Relaxed structures from a DFT study of gaseous HfH(NMe2); name: (dimethylamido)hydridohafnium

They can include metastable forms and fragments. An ion may have rearranged or come apart. Learned potentials proposed many of the starting structures.

The neutral form of HfH(NMe2) (2 C, 7 H, 1 Hf and 1 N atoms, singlet), relaxed in ωB97X-D3(BJ):
11
pbc="F F F"
Hf 0.505 0.395 2.094
H 1.182 1.937 2.883
C 0.11 0.825 -1.031
N 0.054 0.053 0.19
C -0.454 -1.299 0.01
H -0.886 0.932 -1.482
H 0.497 1.825 -0.822
H 0.768 0.353 -1.772
H -1.48 -1.3 -0.376
H -0.475 -1.838 0.972
H 0.18 -1.884 -0.667

The cation of HfH(NMe2) (2 C, 7 H, 1 Hf and 1 N atoms, charge +1, doublet), relaxed in ωB97X-D3(BJ):
11
pbc="F F F"
Hf 0.677 -1.295 1.647
H 1.966 -2.32 0.893
C -1.311 0.329 0.406
N 0.089 -0.091 0.269
C 0.776 0.422 -0.918
H -1.77 -0.116 1.306
H -1.903 -0.001 -0.451
H -1.379 1.415 0.508
H 0.266 0.083 -1.823
H 0.786 1.515 -0.898
H 1.805 0.06 -0.941

The anion of HfH(NMe2) (2 C, 7 H, 1 Hf and 1 N atoms, charge -1, doublet), relaxed in ωB97X-D3(BJ):
11
pbc="F F F"
Hf 0.371 -0.167 2.222
H 0.939 1.17 3.52
C 0.234 1.025 -0.728
N 0.027 -0.055 0.192
C -0.501 -1.241 -0.438
H -0.707 1.351 -1.209
H 0.652 1.891 -0.202
H 0.935 0.758 -1.54
H -1.476 -1.054 -0.922
H -0.654 -2.03 0.312
H 0.179 -1.65 -1.205
